Relaxed structures: amorphous SiO2/HfO2 with an oxide layer of 50% Al and 50% Ti

Each slab has the added oxide between SiO2 below and HfO2 above. Learned potentials melted, quenched and relaxed it. DFT then relaxed only its middle, for up to 12 steps.

A slab (Al4Hf24O110Si24Ti4), relaxed in r2SCAN:
166
Lattice="10.5 0 0 0 10.5 0 0 0 29" pbc="T T F"
O 4.412 6.795 5.374
O 7.144 5.593 5.475
O 6.762 8.245 5.513
O 9.366 8.758 5.522
O 7.743 0.365 5.707
O 1.712 7.989 5.704
O 1.966 5.513 5.91
Si 6.051 6.814 5.889
O 9.973 4.476 5.956
Si 2.872 6.86 6.094
Si 7.913 9.271 6.102
O 7.751 3.126 6.253
Si 8.308 4.665 6.278
Si 0.274 8.526 6.342
O 5.55 1.588 6.383
Si 7.18 1.645 6.583
Si 0.908 4.649 6.815
O 0.64 10.018 6.833
O 3.124 0.401 6.934
O 1.903 3.441 7.338
Si 4.538 0.977 7.501
O 5.881 6.712 7.5
O 10.245 7.582 7.541
O 8.402 5.485 7.676
O 3.268 7.054 7.672
Si 1.796 0.036 7.804
O 7.734 9.245 7.751
O 4.245 4.676 7.876
O 7.498 1.3 8.161
O 0.429 5.288 8.248
Si 4.544 6.226 8.258
Si 9.655 6.299 8.326
Si 3.195 3.532 8.35
O 5.365 10.351 8.351
O 4.045 2.17 8.459
O 1.057 1.199 8.698
Si 6.973 10.341 8.709
O 2.264 9.379 8.849
O 4.675 6.594 9.807
O 9.126 6.72 9.764
O 2.737 3.812 9.909
Si 0.468 0.798 10.135
O 0.02 9.692 10.089
Si 1.635 9.369 10.336
O 7.138 10.027 10.287
O 9.85 1.828 10.591
O 1.82 0.374 11.034
O 2.143 8.117 11.137
O 6.864 6.444 11.223
Si 8.489 6.802 11.247
Si 5.268 6.237 11.272
Si 3.173 4.263 11.388
O 4.753 4.687 11.484
O 8.595 8.337 11.732
O 2.22 5.552 11.785
Si 7.61 9.621 11.824
Si 9.23 1.775 12.097
O 9.441 5.878 12.153
Si 2.623 7.065 12.239
O 8.276 3.047 12.28
O 4.259 7.102 12.301
O 8.465 0.395 12.371
O 3.018 3.169 12.599
O 6.491 9.261 12.91
O 0.087 1.791 13.017
Al 0.168 5.872 13.352
O 1.48 7.3 13.46
O 6.609 5.308 13.585
Ti 7.369 3.675 13.729
O 0.839 4.3 13.843
Ti 1.392 2.626 13.885
O 5.95 2.627 13.935
Al 4.284 3.127 13.962
Al 5.952 8.857 14.525
O 2.181 9.918 14.476
O 3.246 1.826 14.637
O 4.254 4.745 14.642
Al 0.93 8.761 14.646
O 9.775 6.605 14.703
Si 5.586 5.668 14.845
O 5.372 7.249 14.933
O 9.857 9.551 14.927
O 8.76 3.595 14.983
O 4.806 10.088 14.973
Si 3.377 0.242 15.189
O 0.788 2.167 15.64
O 7.33 8.925 15.792
Si 8.669 9.895 15.933
O 6.454 5.037 16.091
O 8.184 0.941 16.181
Ti 9.975 3.293 16.211
O 1.058 7.906 16.205
Ti 10.129 6.603 16.392
O 0.387 4.925 16.496
O 3.106 0.346 16.813
O 8.996 9.443 17.521
O 8.499 3.275 17.641
O 8.536 6.59 17.558
Hf 7.195 1.498 17.865
O 5.909 3.059 17.914
O 3.063 3.237 17.883
O 3.034 6.524 17.915
Hf 1.957 1.444 18.03
O 0.525 2.991 18.018
Hf 7.01 4.876 17.95
O 5.966 6.729 18.029
Hf 7.201 8.347 18.04
O 0.931 10.138 18.048
O 6.198 10.174 17.994
Hf 1.795 8.263 18.118
O 0.551 6.634 18.237
Hf 1.886 4.853 18.31
O 3.461 8.64 19.194
O 8.612 1.241 19.263
O 3.394 1.238 19.434
Hf 4.493 3.132 19.41
Hf 4.486 6.653 19.397
Hf 9.905 10.072 19.386
Hf 9.674 3.085 19.47
Hf 9.557 6.572 19.548
Hf 4.77 10.187 19.479
O 8.511 4.865 19.588
O 8.52 8.329 19.631
O 3.327 4.88 19.771
O 5.816 4.869 19.77
O 0.591 1.354 19.91
O 5.904 1.437 19.907
O 0.576 4.77 19.907
O 0.65 8.404 19.902
O 5.877 8.403 19.907
O 9.968 3.121 21.541
O 9.967 6.62 21.541
O 9.966 10.12 21.541
O 4.714 3.122 21.565
O 4.713 6.621 21.564
O 4.713 10.121 21.565
O 7.241 3.123 21.749
O 1.995 6.616 21.748
O 7.24 6.621 21.749
O 1.996 3.114 21.75
O 1.996 10.117 21.75
O 7.238 10.122 21.751
Hf 0.882 1.365 22.029
Hf 6.126 1.372 22.046
Hf 0.881 4.865 22.026
Hf 6.126 4.871 22.047
Hf 0.881 8.366 22.026
Hf 6.126 8.37 22.046
Hf 3.461 3.115 23.148
Hf 8.718 3.12 23.129
Hf 3.46 6.615 23.146
Hf 8.718 6.619 23.128
Hf 3.462 10.115 23.148
Hf 8.717 10.12 23.129
O 4.756 1.369 23.521
O 10.009 1.37 23.497
O 4.757 4.869 23.522
O 10.012 4.867 23.497
O 4.757 8.367 23.521
O 10.01 8.371 23.495
O 2.313 1.365 23.569
O 7.57 1.373 23.564
O 2.313 4.865 23.564
O 7.572 4.872 23.565
O 2.313 8.365 23.564
O 7.571 8.37 23.563

A slab (Al4Hf24O110Si24Ti4), relaxed in r2SCAN:
166
Lattice="10.5 0 0 0 10.5 0 0 0 29" pbc="T T F"
O 4.008 6.889 5.426
O 0.987 2.714 5.564
O 1.86 5.415 5.552
O 1.375 8.033 5.609
O 0.278 0.039 5.756
O 5.607 4.732 5.796
O 6.736 7.254 5.81
Si 2.464 6.873 6.022
O 9.162 8.438 5.963
O 5.872 1.86 6.147
Si 5.41 6.345 6.12
Si 0.933 4.253 6.185
O 9.908 4.815 6.291
Si 0.179 8.973 6.263
Si 1.073 1.298 6.415
O 6.916 9.828 6.409
O 2.594 0.757 6.636
Si 6.163 3.413 6.613
O 7.766 3.491 6.632
Si 7.649 8.38 6.601
Si 6.219 0.589 7.144
Si 8.824 4.387 7.431
O 2.664 7.051 7.642
O 1.383 4.031 7.714
O 5.21 6.527 7.718
O 4.829 0.07 7.84
O 0.527 1.597 7.945
O 0.377 8.959 7.861
Si 3.307 0.58 8.091
O 5.564 3.476 8.114
O 8.032 5.595 8.111
O 7.77 8.082 8.211
O 7.292 1.156 8.256
Si 3.836 6.4 8.569
O 3.392 2.081 8.714
Si 0.557 3.048 8.693
O 9.531 3.603 8.671
O 3.46 4.846 8.692
Si 4.21 3.451 8.977
O 2.446 10.055 9.054
Si 7.907 6.803 9.173
Si 0.991 9.365 9.353
Si 7.409 0.802 9.822
O 3.998 7.077 10.007
O 1.276 3.21 10.119
O 6.589 6.652 10.1
O 9.181 6.959 10.147
O 7.62 9.745 10.225
O 0.263 0.037 10.275
O 8.687 1.639 10.316
O 0.995 7.986 10.262
O 6.096 1.264 10.638
O 4.652 3.449 10.551
Si 5.275 6.976 10.996
Si 10.498 6.968 11.112
Si 9.892 1.05 11.205
O 0.303 5.346 11.303
Si 5.153 2.246 11.495
Si 0.793 3.78 11.575
O 5.446 8.466 11.69
Ti 7.2 8.904 11.806
O 3.848 1.376 11.934
O 10.408 2.411 11.973
O 5.073 5.915 12.185
O 9.222 0.08 12.327
O 7.811 7.363 12.362
O 10.387 7.65 12.612
O 1.816 3.894 12.787
O 5.903 2.679 12.865
O 2.765 7.385 13.148
O 2.265 10.152 13.236
Si 3.487 0.694 13.329
O 7.162 9.768 13.51
O 7.699 4.629 13.75
Si 8.607 0.045 13.824
Al 7.641 6.377 13.817
Hf 4.269 6.381 13.928
O 4.708 10.458 14.088
Ti 7.135 3.014 14.167
Si 10.047 7.893 14.216
Ti 2.388 8.656 14.346
O 8.317 1.518 14.385
O 3.046 1.899 14.401
Al 2.397 3.639 14.368
O 6.163 7.144 14.498
O 9.54 9.447 14.56
Ti 5.71 9.051 14.726
O 3.573 4.811 14.782
O 8.98 6.865 14.792
O 0.937 7.745 15.061
O 4.006 8.18 15.176
Al 2.075 1.452 15.81
O 1.352 3.09 15.769
O 6.403 3.246 15.8
O 1.661 10.283 15.894
O 6.547 9.689 16.122
O 2.381 1.585 17.557
O 4.943 1.406 17.691
O 10.384 1.401 17.726
Hf 6.17 3.104 17.728
O 2.37 5.016 17.66
O 10.332 5.015 17.716
O 2.395 8.316 17.678
O 10.342 8.409 17.738
Hf 1.139 10.055 17.813
O 7.461 1.457 17.891
Hf 1.099 3.311 17.875
O 5.362 5.117 17.866
Hf 1.209 6.691 18.032
O 5.372 8.274 18.004
Hf 6.213 10.302 17.968
Al 6.07 6.675 18.385
O 7.804 6.726 18.796
O 7.703 3.697 18.871
Hf 9.033 1.382 19.136
O 7.791 9.88 19.134
Hf 3.613 1.479 19.238
Hf 3.722 4.924 19.227
Hf 9.055 4.998 19.237
Hf 3.714 8.435 19.244
Hf 9.072 8.4 19.258
O 2.518 10.2 19.326
O 2.456 3.227 19.438
O 4.992 3.161 19.641
O 10.203 3.182 19.639
O 2.541 6.673 19.552
O 10.341 6.709 19.716
O 5 10.227 19.706
O 10.263 10.182 19.682
O 5.03 6.645 19.817
O 3.864 1.432 21.372
O 9.114 1.435 21.36
O 3.864 4.931 21.372
O 9.118 4.937 21.357
O 3.86 8.439 21.372
O 9.114 8.446 21.358
O 1.146 1.436 21.563
O 6.392 1.433 21.566
O 1.146 4.934 21.559
O 6.392 4.936 21.558
O 1.143 8.438 21.565
O 6.39 8.436 21.559
Hf 0.031 3.184 21.843
Hf 0.033 6.685 21.841
Hf 0.029 10.188 21.845
Hf 5.279 3.184 21.852
Hf 5.277 6.685 21.852
Hf 5.275 10.185 21.855
Hf 7.869 1.434 22.948
Hf 7.868 4.936 22.942
Hf 7.867 8.437 22.944
Hf 2.615 1.433 22.958
Hf 2.615 4.931 22.956
Hf 2.614 8.435 22.958
O 3.912 3.181 23.328
O 9.162 3.187 23.314
O 3.913 6.684 23.328
O 9.165 6.689 23.311
O 3.911 10.184 23.333
O 9.163 10.188 23.321
O 1.467 3.185 23.379
O 6.723 3.189 23.373
O 1.47 6.683 23.374
O 6.724 6.687 23.372
O 1.468 10.186 23.379
O 6.722 10.183 23.377

A slab (Al4Hf24O110Si24Ti4), relaxed in r2SCAN:
166
Lattice="10.5 0 0 0 10.5 0 0 0 29" pbc="T T F"
O 7.545 0.778 5.377
O 10.329 0.141 5.494
O 1.851 8.677 5.605
O 4.796 1.503 5.721
O 2.401 5.958 5.823
O 2.276 0.732 5.871
O 6.737 3.185 5.889
Si 8.825 0.057 6.106
Si 6.364 1.635 6.134
O 4.416 7.71 6.106
O 8.548 8.969 6.101
Si 1.202 10.078 6.199
O 6.147 5.694 6.301
Si 2.773 7.508 6.259
O 2.776 3.269 6.381
Si 3.366 1.736 6.488
O 0.393 4.509 6.837
Si 2.027 4.667 6.791
Si 6.69 4.343 7.002
O 9.346 6.672 7.042
Si 5.548 6.995 7.063
Si 8.456 7.984 7.367
O 8.212 4.478 7.545
O 8.913 0.657 7.638
O 6.854 7.806 7.575
O 6.475 1.238 7.717
Si 9.656 5.201 7.653
O 0.888 9.844 7.789
O 2.497 7.604 7.858
O 3.584 1.217 8.004
O 5.593 3.934 8.144
O 2.55 5.073 8.279
O 4.798 6.534 8.423
Si 7.773 1.135 8.7
O 9.142 8.653 8.671
Si 3.217 6.475 8.769
Si 0.05 9.358 9.091
O 10.115 5.268 9.2
O 8.327 2.482 9.394
Si 3.886 1.19 9.606
Si 5.404 3.921 9.769
O 7.432 0.13 9.899
O 4.884 2.416 10.044
O 0.844 8.251 9.992
O 4.485 10.221 10.012
O 10.357 0.101 10.098
O 2.538 1.518 10.448
O 4.496 5.092 10.439
O 2.75 6.656 10.355
O 6.797 4.242 10.506
O 1.233 3.792 10.658
Si 10.439 4.744 10.686
Si 7.939 3.163 10.826
Si 1.326 7.29 11.167
O 9.205 3.979 11.386
O 4.834 7.748 11.376
Si 7.413 0.393 11.516
Si 1.795 2.512 11.488
O 0.307 6.1 11.489
Si 4.077 6.31 11.47
Si 4.774 9.447 11.463
Si 10.357 0.26 11.736
O 7.309 2.012 11.769
O 6.198 9.985 12.028
O 0.498 1.725 12.074
O 8.823 0.039 12.192
O 3.605 9.918 12.403
O 2.17 7.588 12.472
O 0.694 9.66 12.483
O 2.77 3.079 12.65
O 3.803 5.549 12.847
Al 2.218 9.22 13.108
Si 3.23 4.249 13.713
O 7.596 8.796 14.492
O 1.876 4.66 14.558
O 8.768 5.975 14.564
O 4.332 3.726 14.729
O 2.382 9.392 14.797
O 0.454 7.651 15.136
O 5.04 9.024 15.208
O 10.116 0.212 15.338
Al 1.407 6.215 15.449
Hf 9.008 7.854 15.429
O 7.166 0.923 15.463
O 9.61 2.956 15.651
O 6.991 4.189 15.823
Ti 8.701 4.748 15.832
Al 3.542 8.495 15.829
Ti 6.621 9.669 15.779
O 3.029 6.797 15.956
Ti 8.809 1.259 16.113
Al 5.348 3.611 16.134
Ti 1.166 10.096 16.116
Hf 1.111 3.189 16.334
O 0.225 5.186 16.398
O 2.073 1.308 16.48
O 8.561 6.556 16.962
O 8.107 9.153 16.951
O 4.983 2.282 17.222
O 2.81 9.367 17.228
O 2.43 4.242 17.406
O 5.154 4.768 17.541
O 0.344 9.311 17.472
O 5.251 7.279 17.582
O 5.387 10.071 17.62
Hf 3.766 0.715 17.819
O 8.827 1.225 17.913
O 8.61 4.434 17.99
Hf 6.839 6.058 18.037
Hf 3.518 6.178 17.991
O 1.553 6.81 18.133
O 0.452 2.705 18.154
Hf 10.212 6.032 18.296
Hf 8.769 9.323 19.019
O 7.197 7.662 19.143
Hf 1.645 8.744 19.103
Hf 8.838 2.874 19.184
Hf 5.277 3.394 19.182
Hf 5.415 8.749 19.159
O 3.482 2.227 19.272
Hf 1.949 3.489 19.288
O 10.017 7.686 19.289
O 6.969 2.456 19.356
O 3.54 7.664 19.355
O 3.359 10.175 19.562
O 0.115 4.695 19.698
O 3.488 4.865 19.65
O 6.594 5.023 19.668
O 7.014 10.086 19.715
O 0.023 10.193 19.731
O 1.72 3.682 21.306
O 5.221 3.681 21.303
O 8.724 3.683 21.301
O 1.713 8.933 21.298
O 5.222 8.931 21.298
O 8.732 8.933 21.298
O 1.72 0.96 21.492
O 5.221 0.957 21.494
O 8.723 0.96 21.489
O 1.719 6.207 21.494
O 5.22 6.206 21.495
O 8.721 6.209 21.49
Hf 3.468 5.092 21.788
Hf 6.971 5.093 21.785
Hf 10.469 5.09 21.786
Hf 3.468 10.346 21.781
Hf 6.974 10.344 21.78
Hf 10.471 10.341 21.783
Hf 1.72 2.426 22.888
Hf 5.222 2.428 22.885
Hf 8.723 2.427 22.883
Hf 1.718 7.68 22.882
Hf 5.221 7.679 22.882
Hf 8.723 7.679 22.881
O 3.467 8.972 23.249
O 6.973 8.971 23.25
O 3.471 1.28 23.309
O 6.972 1.279 23.308
O 10.471 1.276 23.311
O 3.471 3.721 23.261
O 6.973 3.721 23.256
O 10.467 3.719 23.259
O 3.469 6.532 23.31
O 6.971 6.531 23.308
O 10.468 6.527 23.31
O 10.472 8.97 23.261

A slab (Al4Hf24O110Si24Ti4), relaxed in r2SCAN:
166
Lattice="10.5 0 0 0 10.5 0 0 0 29" pbc="T T F"
O 3.939 5.173 5.474
O 6.318 6.711 5.451
O 8.316 8.392 5.63
O 1.421 1.264 5.705
O 9.181 1.003 5.771
O 1.202 4.577 5.77
O 3.978 0.631 5.906
O 5.67 9.144 5.938
O 0.269 9.429 5.906
O 8.992 4.563 5.968
O 10.44 6.802 5.977
O 6.534 1.057 6.13
Si 5.37 5.598 6.143
Si 6.825 8.054 6.213
Si 0.126 0.5 6.289
O 6.305 4.277 6.299
Si 9.786 8.22 6.336
Si 2.709 4.539 6.362
Si 10.389 5.257 6.45
Si 5.329 0.082 6.58
Si 2.78 1.459 6.574
O 3.137 3.019 6.659
Si 7.97 1.132 6.853
Si 7.769 4.099 6.958
O 8.038 2.604 7.488
O 4.993 6.322 7.544
O 2.613 5.385 7.746
O 7.034 8.044 7.841
O 0.086 0.824 7.901
O 9.595 8.329 7.952
O 8.042 10.459 7.965
O 2.591 0.856 8.075
O 10.423 5.112 8.085
O 5.168 0.045 8.203
O 7.86 4.992 8.307
Si 8.206 8.943 8.53
Si 3.793 6.082 8.587
Si 1.27 0.757 9.002
O 3.07 7.466 9.108
Si 9.235 4.966 9.177
O 1.455 9.747 9.588
Si 5.257 0.604 9.761
O 4.351 5.174 9.785
O 6.627 1.489 9.909
O 9.696 3.61 9.864
Si 1.959 8.262 10.041
O 1.068 1.84 10.148
O 8.322 8.73 10.092
O 4.045 1.602 10.303
O 0.618 7.392 10.263
O 8.826 5.851 10.557
Al 9.505 7.675 10.8
O 9.133 1.365 10.949
Si 10.287 2.507 10.873
O 5.349 9.979 10.953
Si 7.588 1.775 11.183
Si 4.837 5.19 11.32
O 7.59 3.4 11.43
O 2.771 8.52 11.42
O 6.379 5.694 11.459
Si 7.788 4.972 11.666
Si 3.858 2.309 11.765
O 4.751 3.667 11.853
O 3.952 6.22 12.15
O 2.393 2.721 12.251
O 0.065 3.17 12.309
O 7.069 0.911 12.454
O 9.349 7.986 12.452
Si 3.403 7.676 12.628
Ti 5.742 10.185 12.764
O 4.4 1.255 12.913
O 8.443 5.194 13.111
O 4.614 8.543 13.314
Si 1.282 2.879 13.484
O 2.256 7.344 13.686
Si 8.708 8.511 13.783
O 7.107 8.754 13.818
O 0.679 1.467 14.107
O 0.625 4.146 14.507
O 9.473 9.755 14.469
O 5.498 0.066 14.72
O 2.661 2.918 14.68
Hf 9.451 5.227 14.724
O 9.229 7.271 14.857
Hf 4.386 1.74 15.004
Ti 9.995 0.805 15.273
O 5.847 2.892 15.407
Al 2.356 7.445 15.371
Hf 5.535 8.656 15.397
O 8.645 1.941 15.544
O 2.207 5.842 16.044
O 1.103 8.511 16.007
O 3.58 8.551 15.958
O 8.18 4.658 16.074
O 6.491 6.93 16.102
Ti 2.066 4.082 16.153
Al 9.998 7.952 16.326
O 3.613 0.832 16.672
Hf 7.347 2.918 16.685
O 0.466 0.734 16.883
O 8.975 9.071 17.11
O 3.458 3.466 17.177
O 9.711 6.365 17.219
O 5.85 9.313 17.208
Hf 2.24 9.899 17.195
Ti 7.55 6.256 17.318
O 0.708 3.774 17.412
O 5.943 1.922 17.923
O 6.693 4.85 18.212
O 8.468 2.102 18.336
Hf 3.921 2.051 18.45
O 0.82 8.947 18.491
O 3.377 8.939 18.644
Hf 0.151 1.792 18.741
O 7.417 7.468 18.721
O 2.119 1.199 18.788
Hf 0.264 5.313 18.796
O 1.987 6.169 18.927
Hf 5.612 8.802 19.018
Hf 9.114 8.838 18.997
O 7.403 9.934 19.381
Hf 6.994 1.303 19.471
Al 5.549 5.198 19.518
O 9.879 0.169 19.718
O 4.981 0.252 19.691
O 4.698 3.624 19.716
O 10.207 3.57 19.723
O 4.879 6.862 19.681
Hf 1.981 7.975 19.65
O 10.048 7.067 19.756
O 0.83 1.757 21.342
O 6.08 1.758 21.345
O 0.83 5.266 21.34
O 6.08 5.263 21.344
O 0.832 8.764 21.341
O 6.081 8.764 21.344
O 3.553 1.767 21.538
O 8.802 1.768 21.538
O 3.553 5.266 21.539
O 8.801 5.267 21.536
O 3.553 8.766 21.537
O 8.804 8.765 21.537
Hf 4.668 0.016 21.827
Hf 9.918 0.017 21.825
Hf 4.667 3.517 21.831
Hf 9.916 3.518 21.827
Hf 4.668 7.018 21.828
Hf 9.918 7.016 21.825
Hf 2.082 1.763 22.927
Hf 7.333 1.764 22.928
Hf 2.081 5.265 22.926
Hf 7.333 5.266 22.929
Hf 2.082 8.765 22.926
Hf 7.334 8.765 22.928
O 0.789 0.016 23.298
O 6.04 0.017 23.3
O 0.79 3.518 23.296
O 6.039 3.515 23.302
O 0.789 7.018 23.298
O 6.039 7.019 23.3
O 3.23 0.016 23.351
O 8.481 0.015 23.351
O 3.23 3.515 23.354
O 8.481 3.517 23.354
O 3.23 7.015 23.352
O 8.481 7.014 23.352

A slab (Al4Hf24O110Si24Ti4), relaxed in r2SCAN:
166
Lattice="10.5 0 0 0 10.5 0 0 0 29" pbc="T T F"
O 1.486 5.811 5.293
O 2.027 2.975 5.549
O 1.448 0.438 5.587
O 0.643 8.482 5.649
O 9.312 0.175 5.968
O 3.98 1.221 5.964
O 10.128 4.132 6.046
Si 1.259 4.335 6.006
O 6.756 0.891 6.13
Si 1.515 7.2 6.202
O 5.111 9.277 6.21
Si 0.287 9.986 6.209
Si 2.407 1.551 6.282
O 3.102 7.544 6.416
Si 5.26 0.381 6.535
Si 8.188 0.898 6.942
Si 4.492 8.036 7.094
O 7.865 5.227 7.222
O 8.543 2.497 7.268
Si 9.067 4.085 7.301
O 5.612 6.841 7.289
O 1.867 4.511 7.509
O 0.76 6.857 7.608
O 0.387 9.993 7.832
O 2.063 1.444 7.913
O 5.217 0.581 8.135
Si 6.961 6.324 8.088
O 8.077 10.421 8.287
Si 0.943 5.465 8.429
O 7.754 7.709 8.521
O 10.018 4.666 8.552
O 4.125 8.691 8.55
Si 0.948 0.635 8.833
O 10.251 1.685 9.226
Si 7.707 9.153 9.244
Si 4.861 9.972 9.244
O 6.556 5.557 9.429
O 8.104 3.407 9.781
O 6.227 9.379 9.804
O 1.66 5.667 9.883
O 5.392 3.371 10.104
O 1.534 0.068 10.223
Si 9.227 2.336 10.32
Si 6.785 4.22 10.305
O 4.1 10.415 10.563
O 8.516 9.175 10.655
O 2.963 2.199 10.794
O 8.276 1.216 10.943
Si 2.774 0.624 11.103
Si 4.236 3.122 11.21
Si 2.147 5.47 11.425
O 10.153 2.914 11.488
O 3.49 4.526 11.592
O 6.971 4.645 11.83
Si 8.188 10.339 11.756
O 2.593 6.845 12.196
O 0.909 4.981 12.32
O 5.014 2.288 12.374
O 6.695 10.498 12.446
O 5.322 6.91 12.611
O 2.682 0.296 12.678
Si 0.14 3.657 12.826
O 9.354 10.204 12.84
Al 6.725 5.908 12.966
Si 6.045 1.312 13.164
O 8.115 6.824 13.416
Ti 3.853 7.17 13.444
O 1.184 2.761 13.649
O 7.31 2.192 13.701
O 9.343 4.057 13.74
O 1.041 9.355 14.094
Si 2.47 10.089 14.111
Si 10.008 9.903 14.277
O 3.624 8.908 14.354
O 5.191 0.896 14.478
O 6.355 4.89 14.456
Ti 7.79 3.656 14.581
Si 8.051 7.601 14.814
O 6.559 8.276 14.87
Al 2.127 2.462 15.035
O 9.193 8.727 14.998
O 10.058 0.754 15.117
O 3.534 3.553 15.222
O 4.236 6.437 15.173
O 2.5 0.7 15.328
Ti 4.838 4.55 15.876
Hf 5.021 8.338 15.997
O 8.135 6.636 16.106
O 7.151 0.182 16.181
Ti 5.676 1.147 16.218
O 6.035 3.088 16.202
O 8.619 3.155 16.196
Al 9.947 1.979 16.27
O 1.087 2.739 16.475
O 4.559 10.145 16.793
O 1.762 8.805 17.463
O 3.809 4.739 17.614
O 6.312 5.186 17.642
O 6.452 8.466 17.641
Hf 2.705 0.001 17.667
O 9.287 1.212 17.741
O 3.901 1.86 17.741
O 4.139 7.648 17.717
Hf 7.467 3.474 17.991
O 1.325 5.242 17.977
Hf 7.711 6.789 18.029
O 6.627 1.548 18.122
O 8.873 5.032 18.127
O 8.958 8.504 18.086
Hf 7.742 10.177 18.06
Hf 2.269 3.32 18.185
Hf 2.247 7.009 18.21
O 1.46 1.225 18.612
Hf 4.939 5.118 19.322
Hf 5.058 1.586 19.414
Hf 10.314 5.26 19.417
Hf 5.106 8.492 19.369
Hf 10.167 1.631 19.481
O 0.734 3.421 19.546
O 6.019 3.434 19.543
O 0.68 7.237 19.464
O 3.628 10.174 19.544
O 6.127 6.773 19.628
O 6.258 10.159 19.582
Al 9.777 8.378 19.667
O 8.682 3.05 19.769
O 3.5 3.283 19.871
O 3.432 6.687 19.865
O 8.794 6.816 19.926
O 9.162 10.21 19.875
O 4.692 1.499 21.514
O 9.939 1.508 21.502
O 4.696 5.001 21.511
O 9.941 5.006 21.505
O 4.697 8.493 21.517
O 9.944 8.502 21.506
O 2.166 1.494 21.698
O 7.412 1.509 21.706
O 2.166 4.993 21.7
O 7.414 5.011 21.71
O 2.17 8.492 21.705
O 7.415 8.505 21.709
Hf 3.282 3.245 21.991
Hf 8.528 3.258 21.99
Hf 3.284 6.742 21.995
Hf 8.53 6.757 21.994
Hf 3.282 10.245 21.996
Hf 8.527 10.258 21.989
Hf 0.692 1.496 23.086
Hf 5.944 1.504 23.099
Hf 0.694 4.994 23.089
Hf 5.943 5.004 23.101
Hf 0.695 8.494 23.09
Hf 5.945 8.501 23.104
O 1.841 3.242 23.512
O 4.649 3.253 23.468
O 7.092 3.255 23.521
O 9.9 3.254 23.462
O 1.839 6.741 23.513
O 4.646 6.745 23.476
O 7.092 6.757 23.527
O 9.898 6.752 23.468
O 1.837 10.244 23.513
O 4.646 10.251 23.475
O 7.089 10.255 23.518
O 9.897 10.257 23.46
